Relaxed structures: R-3m NaInSe2(01-12) on I4/mmm Sm2O2Te(102)

2 cells of NaInSe2(01-12) on 1 of Sm2O2Te(102), with [2-1-10] along [010]; the film is strained by +3.0% and +0.3% in the plane and −0.8% along its normal. The learned potential PET-MAD placed the film on the substrate, for up to three pairs of terminations. DFT then relaxed up to 6 Å on each side of the interface, with the rest of the substrate held and the rest of the film rigid, and the same atoms of each slab alone.

The interface (14 In, 14 Na, 22 O, 28 Se, 22 Sm and 11 Te atoms), relaxed in r2SCAN+rVV10:
111
Lattice="3.9914 0 0 0 14.9798 0 0 0 56" pbc="T T F"
Sm 1.993 13.075 7.013
O 3.987 13.971 7.268
Te 3.976 10.525 7.365
O 0.002 6.775 7.504
Sm 1.994 7.651 8.037
Sm 0.001 4.845 8.625
Te 1.984 2.161 8.994
O 1.997 5.758 9.102
O 1.993 13.316 9.088
Sm 3.988 14.254 9.516
Sm 1.993 11.31 10.114
Te 0.014 8.514 10.66
O 3.99 12.274 10.656
O 0 4.826 10.78
Sm 1.995 5.678 11.352
Sm 3.99 2.775 11.728
O 1.996 3.7 12.277
O 1.996 11.19 12.277
Te 1.996 14.934 12.277
Sm 0 12.151 12.883
Sm 1.996 9.164 13.36
O 0 2.636 13.966
Te 0 6.381 13.966
O 0 10.126 13.966
Sm 1.996 3.598 14.572
Sm 0 0.611 15.049
O 1.996 1.573 15.655
O 1.996 9.062 15.655
Te 1.996 12.807 15.655
Sm 0 10.024 16.26
Sm 1.996 7.037 16.738
O 0 0.509 17.343
Te 0 4.254 17.343
O 0 7.999 17.343
Sm 1.996 1.471 17.949
Sm 0 13.464 18.426
O 1.996 6.936 19.032
Te 1.996 10.68 19.032
O 1.996 14.425 19.032
Sm 3.99 7.929 19.649
Sm 1.991 4.915 20.066
O 3.987 5.85 20.642
O 3.984 13.399 20.736
Te 0.001 2.113 20.816
Sm 1.991 14.371 21.285
Sm 3.976 11.325 21.895
O 1.987 4.931 22.361
Te 1.985 8.551 22.42
O 1.98 12.374 22.367
Sm 3.983 5.917 22.874
Sm 1.989 3.031 23.589
O 3.978 3.961 23.997
O 3.968 11.577 24.119
Te 3.945 0.154 24.576
Sm 1.978 12.425 24.576
Se 1.942 3.902 26.53
Se 1.93 10.294 26.679
Na 1.941 0.964 26.94
Na 1.903 7.751 28.174
In 3.916 11.08 28.249
In 3.924 4.012 28.25
Se 3.894 1.77 29.705
Se 1.891 12.482 29.651
Se 1.88 5.224 29.828
Se 3.897 9.037 29.934
Na 3.889 14.09 31.242
In 1.896 2.832 31.351
In 1.897 10.331 31.402
Na 3.884 6.54 31.516
Se 1.894 0.614 33.035
Se 3.889 3.919 32.956
Se 1.894 8.104 33.035
Se 3.889 11.409 32.956
In 3.89 1.706 34.617
Na 1.892 5.45 34.618
In 3.89 9.195 34.617
Na 1.892 12.94 34.618
Se 1.893 2.797 36.2
Se 1.893 10.286 36.2
Se 3.89 6.982 36.279
Se 3.89 14.472 36.279
In 1.894 0.584 37.861
Na 3.888 4.328 37.862
In 1.894 8.073 37.861
Na 3.888 11.817 37.862
Se 3.889 1.675 39.444
Se 3.889 9.164 39.444
Se 1.894 5.86 39.523
Se 1.894 13.35 39.523
Na 1.892 3.205 41.106
In 3.89 6.951 41.105
Na 1.892 10.695 41.106
In 3.89 14.441 41.105
Se 1.893 0.552 42.688
Se 1.893 8.042 42.688
Se 3.89 4.738 42.768
Se 3.89 12.228 42.768
In 1.895 5.801 44.341
In 1.895 13.29 44.341
Na 3.887 2.183 44.366
Na 3.887 9.673 44.366
Se 3.894 7.063 45.785
Se 3.894 14.553 45.785
Se 1.886 3.623 46.159
Se 1.886 11.113 46.159
Na 1.902 0.809 47.551
In 3.905 5.103 47.629
Na 1.902 8.299 47.551
In 3.905 12.593 47.629
Se 1.911 5.84 49.171
Se 1.911 13.33 49.171

The strained slab of R-3m NaInSe2(01-12) alone (14 In, 14 Na and 28 Se atoms), relaxed in r2SCAN+rVV10:
56
Lattice="3.9914 0 0 0 14.9798 0 0 0 35.84" pbc="T T F"
Se 1.632 2.867 6.602
Se 2.018 10.368 6.607
In 3.653 3.566 8.133
In 0.004 11.077 8.145
Na 1.799 0.382 8.211
Na 1.919 7.883 8.205
Se 1.983 5.089 9.639
Se 1.802 12.571 9.632
Se 3.818 1.634 9.991
Se 3.9 9.128 9.991
In 1.853 2.908 11.44
Na 3.891 6.515 11.419
In 1.883 10.393 11.443
Na 3.848 14.004 11.418
Se 3.867 3.969 13.019
Se 3.867 11.459 13.019
Se 1.871 0.664 13.098
Se 1.871 8.154 13.098
In 3.867 1.756 14.681
Na 1.87 5.5 14.681
In 3.867 9.246 14.681
Na 1.87 12.99 14.681
Se 1.871 2.847 16.264
Se 3.867 7.032 16.343
Se 1.871 10.337 16.264
Se 3.867 14.522 16.343
In 1.871 0.634 17.925
Na 3.865 4.378 17.925
In 1.871 8.124 17.925
Na 3.865 11.868 17.925
Se 3.867 1.725 19.508
Se 3.867 9.215 19.508
Se 1.871 5.91 19.587
Se 1.871 13.4 19.587
Na 1.87 3.256 21.169
In 3.867 7.002 21.169
Na 1.87 10.746 21.169
In 3.867 14.492 21.169
Se 1.871 0.603 22.752
Se 3.867 4.788 22.831
Se 1.871 8.093 22.752
Se 3.867 12.278 22.831
Na 3.864 2.233 24.43
In 1.873 5.851 24.405
Na 3.864 9.723 24.43
In 1.873 13.341 24.405
Se 3.871 7.113 25.849
Se 3.871 14.603 25.849
Se 1.864 3.673 26.222
Se 1.864 11.163 26.222
Na 1.879 0.859 27.614
Na 1.879 8.349 27.614
In 3.883 5.153 27.692
In 3.883 12.643 27.692
Se 1.888 5.89 29.234
Se 1.888 13.38 29.234
